Relaxed structures from a DFT study of BuPO3H2 adsorbed on amorphous Al2O3 with 7.2 OH per nm²

They can include metastable forms and reference structures, such as a clean host or a free molecule. Learned potentials proposed many of the starting structures, and made any amorphous part.

A slab (Al72C4H39O125P), relaxed in r2SCAN+rVV10 with the first 104 atoms held:
241
Lattice="14.9465 0 0 -0.4733 14.8365 0 0 0 36" pbc="T T F"
H 10.179 3.767 5
H 2.469 11.185 5
H 1.038 0.044 5.199
H 8.275 7.462 5.199
H 3.041 3.541 5.731
H 10.277 10.959 5.731
O 0.355 0.411 5.761
O 10.582 3.503 5.829
O 7.592 7.829 5.761
O 2.872 10.921 5.829
H 12.92 3.476 6.071
H 5.21 10.895 6.071
O 3.419 3.941 6.52
O 10.655 11.36 6.52
H 5.532 0.909 6.611
H 12.769 8.327 6.611
O 12.959 4.206 6.703
H 6.51 6.627 6.696
O 5.249 11.624 6.703
H 13.746 14.045 6.696
O 0.907 3.279 6.923
O 9.609 5.759 6.856
O 8.144 10.697 6.923
O 1.899 13.177 6.856
O 2.869 1.349 7.008
O 5.553 1.782 7.013
O 10.105 8.767 7.008
O 12.79 9.2 7.013
O 9.796 0.95 7.106
Al 0.861 1.464 7.097
Al 9.611 2.621 7.104
O 7.967 3.343 7.13
Al 11.228 4.802 7.081
O 2.086 8.368 7.106
Al 8.097 8.883 7.097
Al 1.901 10.039 7.104
O 0.257 10.761 7.13
Al 3.518 12.22 7.081
O 6.423 5.827 7.281
O 13.659 13.245 7.281
Al 8.091 5.105 7.485
Al 0.382 12.523 7.485
Al 4.02 2.601 7.626
O 11.853 6.381 7.639
Al 11.257 10.019 7.626
O 4.143 13.8 7.639
O 14.057 1.818 7.656
O 6.348 9.236 7.656
Al 2.06 4.405 7.78
Al 10.14 7.227 7.85
Al 9.296 11.824 7.78
Al 2.43 14.646 7.85
Al 14.329 3.701 7.858
Al 6.62 11.12 7.858
O 3.364 5.818 8.201
O 10.601 13.236 8.201
Al 6.812 2.434 8.336
O 10.482 3.667 8.326
Al 14.049 9.853 8.336
O 2.772 11.086 8.326
Al 10.332 0.011 8.432
O 1.192 0.202 8.424
Al 2.622 7.429 8.432
O 8.428 7.62 8.424
O 5.396 3.583 8.509
O 0.506 5.039 8.528
Al 5.085 5.312 8.5
O 12.633 11.001 8.509
O 7.743 12.458 8.528
Al 12.322 12.73 8.5
O 2.82 3.28 8.972
O 10.057 10.698 8.972
Al 12.64 7.015 9.114
Al 4.93 14.433 9.114
O 6.635 0.832 9.174
Al 13.199 1.683 9.16
O 8.344 5.219 9.245
O 13.872 8.251 9.174
Al 5.489 9.102 9.16
O 0.634 12.637 9.245
O 11.574 0.961 9.329
O 3.864 8.38 9.329
O 13.266 3.426 9.36
O 5.556 10.844 9.36
O 3.74 0.205 9.503
O 10.977 7.623 9.503
O 8.234 2.634 9.619
O 0.524 10.053 9.619
Al 7.493 6.851 9.739
O 1.411 7.275 9.674
Al -0.216 14.27 9.739
O 8.648 14.694 9.674
Al 9.451 3.925 9.782
Al 1.741 11.344 9.782
O 5.783 6.028 9.955
O 13.02 13.446 9.955
O 13.334 5.786 10.122
O 5.624 13.205 10.122
Al 0.323 5.853 10.183
Al 7.559 13.271 10.183
O 14.385 0.993 10.252
O 6.675 8.411 10.252
Al 7.978 1.094 10.604
Al 0.268 8.512 10.604
Al 2.658 3.535 10.646
Al 9.888 10.979 10.644
Al 12.51 4.332 10.699
Al 4.811 11.743 10.713
O 3 11.905 10.947
O 10.705 4.458 10.956
Al 2.922 0.39 11.076
Al 11.047 0.92 11.082
Al 10.179 7.836 11.089
Al 3.343 8.337 11.08
O 1.12 4.37 11.184
O 8.624 6.931 11.21
O 8.358 11.813 11.205
O 0.894 14.344 11.226
O 3.995 4.327 11.508
O 11.244 11.758 11.491
O 9.546 1.697 11.573
O 2.811 2.071 11.565
O 0.141 6.92 11.62
O 1.847 9.124 11.564
O 10.06 9.526 11.582
O 7.366 14.346 11.622
O 6.602 1.701 11.721
O 12.362 2.037 11.677
Al 5.181 5.745 11.686
O 4.659 9.449 11.655
Al 12.419 13.17 11.689
O 13.898 9.124 11.788
Al 13.959 1.242 11.897
Al 6.25 8.653 11.9
O 3.715 6.909 12.055
O 10.953 14.338 12.058
O 11.391 7.213 12.176
O 3.626 14.554 12.195
O 6.638 4.756 12.319
O 13.905 12.202 12.331
O 12.696 4.524 12.511
O 6.229 7.057 12.527
O 5.033 11.93 12.504
O 13.454 14.49 12.532
Al 5.411 0.764 12.717
Al 7.816 6.282 12.705
Al 0.096 13.71 12.728
Al 6.634 3.094 12.813
Al 10.829 4.847 12.813
Al 12.665 8.223 12.787
Al 13.906 10.544 12.843
Al 3.239 12.368 12.809
Al 0.672 3.856 12.861
Al 7.883 11.296 12.89
O 14.493 2.505 12.972
O 6.814 9.905 12.962
Al 10.904 10.849 13.035
Al 3.675 3.448 13.063
Al 9.479 2.04 13.319
O 9.098 5.147 13.333
Al 0.337 6.896 13.325
Al 1.799 9.511 13.301
Al 7.553 14.297 13.325
Al 4.85 10.246 13.421
O 1.459 12.657 13.416
O 5.047 2.425 13.481
Al 12.552 2.783 13.469
O 10.79 3.167 13.544
O 12.312 9.891 13.5
O 3.094 10.649 13.52
H 8.681 4.251 13.654
H 1.056 11.719 13.686
O 8.055 2.891 13.791
O 2.048 3.143 13.765
O 0.101 5.215 13.798
O 0.403 10.403 13.802
O 9.284 10.575 13.781
O 9.492 0.316 13.881
O 3.982 5.088 13.917
Al 3.499 6.995 13.922
O 13.621 7.226 13.924
O 8.568 7.456 13.912
O 1.781 7.778 13.873
O 11.23 12.507 13.886
O 7.339 12.646 13.87
Al 10.736 14.394 13.923
O 5.928 14.744 13.931
O 1.245 0.047 13.987
Al 13.16 5.442 14.084
O 4.577 8.525 14.138
O 12.292 1.089 14.195
O 11.38 5.753 14.331
O 3.742 13.211 14.385
Al 5.533 12.884 14.519
Al 1.501 1.676 14.642
Al 8.75 9.072 14.607
Al 2.193 13.997 14.787
O 13.107 3.797 14.941
H 4.021 5.052 14.89
Al 9.876 6.548 14.858
O 5.4 11.091 14.947
H 11.305 12.474 14.857
H 12.455 1.034 15.147
H 4.847 8.462 15.062
H 5.956 0.744 15.327
O 3.019 0.925 15.29
H 13.915 3.414 15.346
O 10.287 8.335 15.3
H 6.176 10.682 15.384
H 3.823 1.23 15.734
O 3.569 6.692 15.684
O 10.835 14.118 15.702
O 0.342 2.264 15.795
O 7.593 9.572 15.802
H 10.86 8.643 16.001
H 8.06 1.347 16.138
O 5.536 0.912 16.221
H 10.019 14.143 16.201
H 9.901 2.93 16.327
O 9.193 5.913 16.299
H 2.955 7.142 16.262
O 5.894 13.38 16.264
O 1.874 13.397 16.436
H 7.431 8.984 16.541
H 1.763 12.449 16.543
H 0.205 1.788 16.615
H 9.418 5.04 16.616
H 10.511 1.373 16.86
C 8.368 1.628 17.148
C 9.794 2.162 17.099
P 5.247 14.448 17.117
H 3.028 13.772 17.166
H 7.684 2.427 17.452
O 3.887 14.096 17.733
H 8.235 14.39 17.66
C 8.223 0.435 18.094
H 10.088 2.598 18.057
C 6.78 0.068 18.477
H 8.757 0.65 19.025
H 6.287 0.906 18.978
H 6.294 14.064 19.176

A slab (Al72C4H39O125P), relaxed in r2SCAN+rVV10 with the first 104 atoms held:
241
Lattice="14.9465 0 0 -0.4733 14.8365 0 0 0 36" pbc="T T F"
H 10.179 3.767 5
H 2.469 11.185 5
H 1.038 0.044 5.199
H 8.275 7.462 5.199
H 3.041 3.541 5.731
H 10.277 10.959 5.731
O 0.355 0.411 5.761
O 10.582 3.503 5.829
O 7.592 7.829 5.761
O 2.872 10.921 5.829
H 12.92 3.476 6.071
H 5.21 10.895 6.071
O 3.419 3.941 6.52
O 10.655 11.36 6.52
H 5.532 0.909 6.611
H 12.769 8.327 6.611
O 12.959 4.206 6.703
H 6.51 6.627 6.696
O 5.249 11.624 6.703
H 13.746 14.045 6.696
O 0.907 3.279 6.923
O 9.609 5.759 6.856
O 8.144 10.697 6.923
O 1.899 13.177 6.856
O 2.869 1.349 7.008
O 5.553 1.782 7.013
O 10.105 8.767 7.008
O 12.79 9.2 7.013
O 9.796 0.95 7.106
Al 0.861 1.464 7.097
Al 9.611 2.621 7.104
O 7.967 3.343 7.13
Al 11.228 4.802 7.081
O 2.086 8.368 7.106
Al 8.097 8.883 7.097
Al 1.901 10.039 7.104
O 0.257 10.761 7.13
Al 3.518 12.22 7.081
O 6.423 5.827 7.281
O 13.659 13.245 7.281
Al 8.091 5.105 7.485
Al 0.382 12.523 7.485
Al 4.02 2.601 7.626
O 11.853 6.381 7.639
Al 11.257 10.019 7.626
O 4.143 13.8 7.639
O 14.057 1.818 7.656
O 6.348 9.236 7.656
Al 2.06 4.405 7.78
Al 10.14 7.227 7.85
Al 9.296 11.824 7.78
Al 2.43 14.646 7.85
Al 14.329 3.701 7.858
Al 6.62 11.12 7.858
O 3.364 5.818 8.201
O 10.601 13.236 8.201
Al 6.812 2.434 8.336
O 10.482 3.667 8.326
Al 14.049 9.853 8.336
O 2.772 11.086 8.326
Al 10.332 0.011 8.432
O 1.192 0.202 8.424
Al 2.622 7.429 8.432
O 8.428 7.62 8.424
O 5.396 3.583 8.509
O 0.506 5.039 8.528
Al 5.085 5.312 8.5
O 12.633 11.001 8.509
O 7.743 12.458 8.528
Al 12.322 12.73 8.5
O 2.82 3.28 8.972
O 10.057 10.698 8.972
Al 12.64 7.015 9.114
Al 4.93 14.433 9.114
O 6.635 0.832 9.174
Al 13.199 1.683 9.16
O 8.344 5.219 9.245
O 13.872 8.251 9.174
Al 5.489 9.102 9.16
O 0.634 12.637 9.245
O 11.574 0.961 9.329
O 3.864 8.38 9.329
O 13.266 3.426 9.36
O 5.556 10.844 9.36
O 3.74 0.205 9.503
O 10.977 7.623 9.503
O 8.234 2.634 9.619
O 0.524 10.053 9.619
Al 7.493 6.851 9.739
O 1.411 7.275 9.674
Al -0.216 14.27 9.739
O 8.648 14.694 9.674
Al 9.451 3.925 9.782
Al 1.741 11.344 9.782
O 5.783 6.028 9.955
O 13.02 13.446 9.955
O 13.334 5.786 10.122
O 5.624 13.205 10.122
Al 0.323 5.853 10.183
Al 7.559 13.271 10.183
O 14.385 0.993 10.252
O 6.675 8.411 10.252
Al 7.978 1.094 10.604
Al 0.268 8.512 10.604
Al 2.657 3.537 10.645
Al 9.89 10.981 10.645
Al 12.51 4.33 10.699
Al 4.812 11.744 10.712
O 3 11.902 10.947
O 10.704 4.459 10.956
Al 2.927 0.393 11.078
Al 11.048 0.92 11.084
Al 10.179 7.837 11.089
Al 3.341 8.332 11.08
O 1.121 4.372 11.185
O 8.624 6.931 11.209
O 8.359 11.811 11.205
O 0.898 14.344 11.223
O 3.998 4.325 11.504
O 11.244 11.762 11.499
O 9.547 1.699 11.57
O 2.811 2.075 11.568
O 0.14 6.921 11.619
O 1.845 9.121 11.563
O 10.062 9.527 11.581
O 7.37 14.344 11.626
O 6.607 1.699 11.727
O 12.362 2.044 11.669
Al 5.181 5.743 11.685
O 4.657 9.442 11.655
Al 12.421 13.174 11.687
O 13.897 9.125 11.789
Al 13.955 1.244 11.898
Al 6.25 8.648 11.899
O 3.712 6.904 12.054
O 10.957 14.34 12.064
O 11.391 7.215 12.175
O 3.632 14.563 12.196
O 6.64 4.754 12.315
O 13.902 12.202 12.332
O 12.696 4.526 12.511
O 6.229 7.053 12.526
O 5.029 11.924 12.505
O 13.46 14.491 12.531
Al 5.418 0.762 12.728
Al 7.817 6.279 12.702
Al 0.1 13.71 12.724
Al 6.635 3.094 12.816
Al 10.827 4.846 12.812
Al 12.664 8.225 12.786
Al 13.902 10.545 12.844
Al 3.232 12.351 12.808
Al 0.674 3.856 12.864
Al 7.883 11.289 12.888
O 14.493 2.507 12.973
O 6.813 9.899 12.959
Al 10.899 10.85 13.041
Al 3.676 3.441 13.057
Al 9.476 2.043 13.315
O 9.098 5.145 13.334
Al 0.336 6.894 13.323
Al 1.794 9.505 13.3
Al 7.558 14.292 13.332
Al 4.847 10.233 13.417
O 1.455 12.649 13.411
O 5.049 2.425 13.484
Al 12.553 2.791 13.467
O 10.79 3.165 13.543
O 12.308 9.893 13.501
O 3.091 10.638 13.518
H 8.678 4.246 13.653
H 1.047 11.711 13.683
O 8.056 2.898 13.794
O 2.051 3.142 13.769
O 0.101 5.215 13.798
O 0.4 10.403 13.802
O 9.279 10.564 13.783
O 9.494 0.325 13.882
O 3.984 5.083 13.912
Al 3.496 6.987 13.921
O 13.621 7.228 13.923
O 8.569 7.455 13.907
O 1.779 7.775 13.873
O 11.2 12.505 13.909
O 7.335 12.638 13.865
Al 10.734 14.394 13.934
O 5.931 14.736 13.942
O 1.259 0.048 13.978
Al 13.158 5.446 14.083
O 4.575 8.514 14.137
O 12.307 1.097 14.181
O 11.379 5.755 14.326
O 3.737 13.201 14.375
Al 5.528 12.866 14.506
Al 1.513 1.671 14.644
Al 8.743 9.066 14.612
Al 2.196 13.991 14.778
O 13.107 3.804 14.942
H 4.023 5.043 14.885
Al 9.872 6.542 14.856
O 5.394 11.073 14.938
H 11.233 12.441 14.88
H 12.64 0.974 15.079
H 4.85 8.454 15.06
O 3.033 0.918 15.296
H 13.913 3.422 15.349
O 10.272 8.324 15.32
H 6.013 0.72 15.369
H 6.168 10.666 15.381
H 3.833 1.227 15.742
O 3.558 6.679 15.682
O 10.82 14.094 15.698
O 0.335 2.235 15.791
O 7.578 9.558 15.802
H 10.834 8.626 16.033
O 5.611 0.892 16.27
O 9.198 5.896 16.297
H 2.952 7.14 16.26
O 5.849 13.324 16.262
H 10.255 14.614 16.269
O 1.854 13.387 16.421
H 9.333 4.979 16.53
H 7.421 8.972 16.545
H 1.738 12.439 16.524
H 0.271 1.822 16.652
P 5.234 14.394 17.133
H 2.994 13.758 17.151
H 8.205 0.976 17.262
H 8.164 14.142 17.589
O 3.851 14.09 17.721
H 10.585 1.643 17.931
C 8.218 0.208 18.044
H 10.538 14.831 18.406
C 6.312 14.756 18.501
C 10.543 0.919 18.75
H 6.358 0.776 19.03
C 9.106 0.677 19.191
H 6.279 13.903 19.185
H 11.151 1.312 19.565
H 8.687 1.595 19.615
H 8.613 14.767 19.992

A slab (Al72C4H39O125P), relaxed in r2SCAN+rVV10 with the first 104 atoms held:
241
Lattice="14.9465 0 0 -0.4733 14.8365 0 0 0 36" pbc="T T F"
H 10.179 3.767 5
H 2.469 11.185 5
H 1.038 0.044 5.199
H 8.275 7.462 5.199
H 3.041 3.541 5.731
H 10.277 10.959 5.731
O 0.355 0.411 5.761
O 10.582 3.503 5.829
O 7.592 7.829 5.761
O 2.872 10.921 5.829
H 12.92 3.476 6.071
H 5.21 10.895 6.071
O 3.419 3.941 6.52
O 10.655 11.36 6.52
H 5.532 0.909 6.611
H 12.769 8.327 6.611
O 12.959 4.206 6.703
H 6.51 6.627 6.696
O 5.249 11.624 6.703
H 13.746 14.045 6.696
O 0.907 3.279 6.923
O 9.609 5.759 6.856
O 8.144 10.697 6.923
O 1.899 13.177 6.856
O 2.869 1.349 7.008
O 5.553 1.782 7.013
O 10.105 8.767 7.008
O 12.79 9.2 7.013
O 9.796 0.95 7.106
Al 0.861 1.464 7.097
Al 9.611 2.621 7.104
O 7.967 3.343 7.13
Al 11.228 4.802 7.081
O 2.086 8.368 7.106
Al 8.097 8.883 7.097
Al 1.901 10.039 7.104
O 0.257 10.761 7.13
Al 3.518 12.22 7.081
O 6.423 5.827 7.281
O 13.659 13.245 7.281
Al 8.091 5.105 7.485
Al 0.382 12.523 7.485
Al 4.02 2.601 7.626
O 11.853 6.381 7.639
Al 11.257 10.019 7.626
O 4.143 13.8 7.639
O 14.057 1.818 7.656
O 6.348 9.236 7.656
Al 2.06 4.405 7.78
Al 10.14 7.227 7.85
Al 9.296 11.824 7.78
Al 2.43 14.646 7.85
Al 14.329 3.701 7.858
Al 6.62 11.12 7.858
O 3.364 5.818 8.201
O 10.601 13.236 8.201
Al 6.812 2.434 8.336
O 10.482 3.667 8.326
Al 14.049 9.853 8.336
O 2.772 11.086 8.326
Al 10.332 0.011 8.432
O 1.192 0.202 8.424
Al 2.622 7.429 8.432
O 8.428 7.62 8.424
O 5.396 3.583 8.509
O 0.506 5.039 8.528
Al 5.085 5.312 8.5
O 12.633 11.001 8.509
O 7.743 12.458 8.528
Al 12.322 12.73 8.5
O 2.82 3.28 8.972
O 10.057 10.698 8.972
Al 12.64 7.015 9.114
Al 4.93 14.433 9.114
O 6.635 0.832 9.174
Al 13.199 1.683 9.16
O 8.344 5.219 9.245
O 13.872 8.251 9.174
Al 5.489 9.102 9.16
O 0.634 12.637 9.245
O 11.574 0.961 9.329
O 3.864 8.38 9.329
O 13.266 3.426 9.36
O 5.556 10.844 9.36
O 3.74 0.205 9.503
O 10.977 7.623 9.503
O 8.234 2.634 9.619
O 0.524 10.053 9.619
Al 7.493 6.851 9.739
O 1.411 7.275 9.674
Al -0.216 14.27 9.739
O 8.648 14.694 9.674
Al 9.451 3.925 9.782
Al 1.741 11.344 9.782
O 5.783 6.028 9.955
O 13.02 13.446 9.955
O 13.334 5.786 10.122
O 5.624 13.205 10.122
Al 0.323 5.853 10.183
Al 7.559 13.271 10.183
O 14.385 0.993 10.252
O 6.675 8.411 10.252
Al 7.978 1.094 10.604
Al 0.268 8.512 10.604
Al 2.657 3.537 10.645
Al 9.89 10.981 10.645
Al 12.51 4.33 10.699
Al 4.812 11.744 10.713
O 3 11.903 10.947
O 10.704 4.459 10.956
Al 2.927 0.393 11.078
Al 11.048 0.921 11.084
Al 10.179 7.837 11.089
Al 3.341 8.332 11.08
O 1.121 4.371 11.186
O 8.624 6.931 11.209
O 8.359 11.811 11.205
O 0.898 14.344 11.223
O 3.998 4.325 11.504
O 11.243 11.762 11.5
O 9.547 1.7 11.57
O 2.811 2.075 11.568
O 0.14 6.921 11.619
O 1.845 9.122 11.563
O 10.062 9.527 11.581
O 7.37 14.344 11.627
O 6.607 1.699 11.727
O 12.362 2.045 11.668
Al 5.181 5.743 11.685
O 4.657 9.442 11.655
Al 12.42 13.174 11.687
O 13.897 9.125 11.789
Al 13.955 1.245 11.898
Al 6.25 8.648 11.899
O 3.712 6.904 12.054
O 10.957 14.34 12.065
O 11.391 7.215 12.174
O 3.632 14.562 12.196
O 6.639 4.754 12.316
O 13.902 12.202 12.332
O 12.696 4.526 12.511
O 6.229 7.053 12.526
O 5.029 11.924 12.505
O 13.46 14.491 12.531
Al 5.418 0.761 12.728
Al 7.817 6.28 12.702
Al 0.1 13.71 12.723
Al 6.634 3.094 12.816
Al 10.827 4.846 12.812
Al 12.664 8.225 12.786
Al 13.902 10.545 12.844
Al 3.233 12.353 12.808
Al 0.675 3.856 12.864
Al 7.883 11.29 12.889
O 14.493 2.507 12.974
O 6.813 9.899 12.959
Al 10.899 10.851 13.042
Al 3.676 3.441 13.056
Al 9.476 2.043 13.314
O 9.098 5.145 13.333
Al 0.336 6.895 13.324
Al 1.794 9.505 13.3
Al 7.558 14.292 13.332
Al 4.847 10.234 13.417
O 1.455 12.65 13.411
O 5.049 2.424 13.484
Al 12.553 2.791 13.468
O 10.79 3.165 13.543
O 12.308 9.893 13.501
O 3.091 10.639 13.518
H 8.677 4.246 13.652
H 1.047 11.712 13.683
O 8.056 2.898 13.794
O 2.051 3.141 13.769
O 0.101 5.215 13.799
O 0.4 10.403 13.802
O 9.28 10.564 13.783
O 9.494 0.325 13.881
O 3.984 5.083 13.912
Al 3.496 6.988 13.921
O 13.621 7.228 13.923
O 8.569 7.455 13.907
O 1.779 7.775 13.873
O 11.201 12.505 13.909
O 7.335 12.638 13.866
Al 10.734 14.395 13.935
O 5.931 14.736 13.942
O 1.259 0.048 13.977
Al 13.158 5.447 14.083
O 4.575 8.514 14.137
O 12.308 1.097 14.182
O 11.379 5.756 14.326
O 3.737 13.202 14.376
Al 5.528 12.867 14.507
Al 1.511 1.671 14.644
Al 8.742 9.066 14.612
Al 2.195 13.991 14.779
O 13.107 3.805 14.942
H 4.023 5.043 14.885
Al 9.872 6.543 14.857
O 5.394 11.074 14.939
H 11.233 12.442 14.88
H 12.654 0.972 15.074
H 4.853 8.453 15.059
O 3.029 0.918 15.3
H 13.912 3.422 15.349
O 10.272 8.325 15.32
H 6.008 0.72 15.369
H 6.168 10.667 15.381
H 3.831 1.227 15.744
O 3.559 6.678 15.682
O 10.819 14.092 15.698
O 0.329 2.232 15.788
O 7.577 9.558 15.801
H 10.836 8.629 16.03
O 5.604 0.891 16.27
O 9.199 5.897 16.298
H 2.956 7.143 16.26
O 5.85 13.325 16.263
H 10.268 14.621 16.274
O 1.852 13.385 16.42
H 9.327 4.977 16.525
H 7.423 8.975 16.547
H 1.738 12.437 16.522
H 0.281 1.836 16.659
P 5.232 14.393 17.133
H 8.191 0.984 17.249
H 2.994 13.756 17.153
H 8.167 14.157 17.591
O 3.85 14.087 17.724
H 10.555 1.687 17.899
C 8.212 0.223 18.039
H 11.014 0.053 18.4
C 6.31 14.761 18.5
C 10.529 0.975 18.729
H 6.352 0.78 19.029
C 9.098 0.714 19.179
H 6.284 13.91 19.186
H 11.132 1.393 19.536
H 8.666 1.629 19.596
H 8.619 14.811 19.987

A slab (Al72C4H39O125P), relaxed in r2SCAN+rVV10 with the first 104 atoms held:
241
Lattice="14.9465 0 0 -0.4733 14.8365 0 0 0 36" pbc="T T F"
H 10.179 3.767 5
H 2.469 11.185 5
H 1.038 0.044 5.199
H 8.275 7.462 5.199
H 3.041 3.541 5.731
H 10.277 10.959 5.731
O 0.355 0.411 5.761
O 10.582 3.503 5.829
O 7.592 7.829 5.761
O 2.872 10.921 5.829
H 12.92 3.476 6.071
H 5.21 10.895 6.071
O 3.419 3.941 6.52
O 10.655 11.36 6.52
H 5.532 0.909 6.611
H 12.769 8.327 6.611
O 12.959 4.206 6.703
H 6.51 6.627 6.696
O 5.249 11.624 6.703
H 13.746 14.045 6.696
O 0.907 3.279 6.923
O 9.609 5.759 6.856
O 8.144 10.697 6.923
O 1.899 13.177 6.856
O 2.869 1.349 7.008
O 5.553 1.782 7.013
O 10.105 8.767 7.008
O 12.79 9.2 7.013
O 9.796 0.95 7.106
Al 0.861 1.464 7.097
Al 9.611 2.621 7.104
O 7.967 3.343 7.13
Al 11.228 4.802 7.081
O 2.086 8.368 7.106
Al 8.097 8.883 7.097
Al 1.901 10.039 7.104
O 0.257 10.761 7.13
Al 3.518 12.22 7.081
O 6.423 5.827 7.281
O 13.659 13.245 7.281
Al 8.091 5.105 7.485
Al 0.382 12.523 7.485
Al 4.02 2.601 7.626
O 11.853 6.381 7.639
Al 11.257 10.019 7.626
O 4.143 13.8 7.639
O 14.057 1.818 7.656
O 6.348 9.236 7.656
Al 2.06 4.405 7.78
Al 10.14 7.227 7.85
Al 9.296 11.824 7.78
Al 2.43 14.646 7.85
Al 14.329 3.701 7.858
Al 6.62 11.12 7.858
O 3.364 5.818 8.201
O 10.601 13.236 8.201
Al 6.812 2.434 8.336
O 10.482 3.667 8.326
Al 14.049 9.853 8.336
O 2.772 11.086 8.326
Al 10.332 0.011 8.432
O 1.192 0.202 8.424
Al 2.622 7.429 8.432
O 8.428 7.62 8.424
O 5.396 3.583 8.509
O 0.506 5.039 8.528
Al 5.085 5.312 8.5
O 12.633 11.001 8.509
O 7.743 12.458 8.528
Al 12.322 12.73 8.5
O 2.82 3.28 8.972
O 10.057 10.698 8.972
Al 12.64 7.015 9.114
Al 4.93 14.433 9.114
O 6.635 0.832 9.174
Al 13.199 1.683 9.16
O 8.344 5.219 9.245
O 13.872 8.251 9.174
Al 5.489 9.102 9.16
O 0.634 12.637 9.245
O 11.574 0.961 9.329
O 3.864 8.38 9.329
O 13.266 3.426 9.36
O 5.556 10.844 9.36
O 3.74 0.205 9.503
O 10.977 7.623 9.503
O 8.234 2.634 9.619
O 0.524 10.053 9.619
Al 7.493 6.851 9.739
O 1.411 7.275 9.674
Al -0.216 14.27 9.739
O 8.648 14.694 9.674
Al 9.451 3.925 9.782
Al 1.741 11.344 9.782
O 5.783 6.028 9.955
O 13.02 13.446 9.955
O 13.334 5.786 10.122
O 5.624 13.205 10.122
Al 0.323 5.853 10.183
Al 7.559 13.271 10.183
O 14.385 0.993 10.252
O 6.675 8.411 10.252
Al 7.978 1.094 10.604
Al 0.268 8.512 10.604
Al 2.662 3.556 10.644
Al 12.51 4.335 10.699
Al 9.868 10.92 10.66
Al 4.813 11.746 10.695
O 10.703 4.452 10.965
O 3.006 11.873 10.956
Al 2.931 0.413 11.088
Al 11.033 0.923 11.069
Al 10.127 7.815 11.067
Al 3.37 8.342 11.093
O 1.12 4.371 11.196
O 8.608 6.852 11.205
O 8.368 11.849 11.172
O 0.902 14.353 11.228
O 4 4.343 11.512
O 9.707 9.433 11.475
O 11.222 11.701 11.54
O 9.542 1.721 11.559
O 2.813 2.102 11.579
O 0.145 6.923 11.617
O 1.865 9.122 11.567
O 7.361 14.354 11.606
O 12.354 2.011 11.696
Al 5.192 5.758 11.69
O 4.695 9.448 11.691
Al 12.414 13.162 11.722
O 6.632 1.704 11.773
O 13.905 9.129 11.796
Al 13.961 1.234 11.893
Al 6.312 8.667 11.903
O 10.912 14.331 12.036
O 3.731 6.919 12.075
O 11.371 7.302 12.179
O 3.654 14.616 12.194
O 6.632 4.772 12.343
O 13.938 12.193 12.271
O 12.695 4.51 12.508
O 6.243 7.077 12.54
O 5.022 11.933 12.5
O 13.458 14.489 12.536
Al 7.823 6.284 12.719
Al 0.098 13.704 12.741
Al 5.423 0.788 12.781
Al 6.634 3.114 12.841
Al 10.826 4.809 12.826
Al 12.658 8.261 12.805
Al 13.948 10.557 12.828
Al 7.98 11.278 12.832
Al 3.158 12.268 12.8
Al 0.675 3.835 12.875
O 14.482 2.495 12.974
O 6.858 9.928 12.975
Al 3.663 3.435 13.054
Al 11.055 11.088 13.215
Al 9.459 2.066 13.298
Al 0.333 6.885 13.32
Al 1.804 9.472 13.309
Al 7.571 14.305 13.3
O 9.106 5.155 13.368
O 1.442 12.61 13.38
O 5.051 2.449 13.507
Al 12.561 2.754 13.488
O 12.354 9.951 13.528
Al 4.88 10.194 13.466
O 3.12 10.592 13.544
O 10.799 3.14 13.559
H 8.675 4.259 13.698
H 1.016 11.684 13.696
O 9.482 0.35 13.844
O 8.061 2.928 13.813
O 2.047 3.122 13.798
O 0.101 5.207 13.796
O 0.424 10.384 13.807
O 9.414 10.674 13.765
O 7.377 12.627 13.781
O 11.596 12.713 13.847
O 3.945 5.082 13.93
Al 3.504 6.978 13.94
O 13.619 7.228 13.917
O 8.599 7.494 13.897
O 1.784 7.753 13.88
Al 10.734 14.416 13.89
O 5.923 14.633 13.913
O 1.332 0.048 13.951
Al 13.165 5.432 14.073
Al 5.499 12.837 14.074
O 4.606 8.509 14.198
O 12.295 1.05 14.258
O 11.394 5.747 14.307
O 3.736 13.156 14.32
Al 8.862 9.121 14.549
H 12.376 12.74 14.535
Al 1.523 1.648 14.678
Al 9.907 6.573 14.828
Al 2.228 13.96 14.773
O 13.113 3.789 14.94
H 3.966 5.033 14.903
O 5.455 11.198 14.937
H 12.73 0.928 15.122
H 4.818 8.422 15.137
O 10.384 8.361 15.222
O 3.056 0.879 15.347
H 6.28 10.82 15.313
H 13.906 3.403 15.37
O 13.567 12.947 15.372
O 3.566 6.703 15.71
O 7.725 9.686 15.739
O 10.377 14.018 15.66
O 0.335 2.179 15.816
H 11.01 8.68 15.872
H 3.696 1.184 15.99
H 13.691 10.542 15.977
H 9.606 14.488 15.985
H 14.582 8.226 16.217
O 9.237 5.989 16.295
H 2.882 7.08 16.263
O 1.785 13.211 16.301
H 1.973 12.277 16.407
H 11.387 14.363 16.37
H 0.089 1.56 16.511
H 7.532 9.103 16.475
H 9.454 5.12 16.626
P 13.422 13.558 16.749
H 0.817 9.414 16.76
O 12.369 14.697 16.815
H 0.649 13.743 16.92
C -0.165 8.984 16.977
C 13.713 10.068 16.96
H 12.725 9.616 17.122
O -0.218 14.23 17.261
H 11.945 11.958 17.707
H -0.109 8.491 17.951
C 13.934 11.128 18.035
H 0.017 11.502 17.97
C 12.954 12.306 17.956
H 12.884 12.826 18.915
H 13.852 10.661 19.022
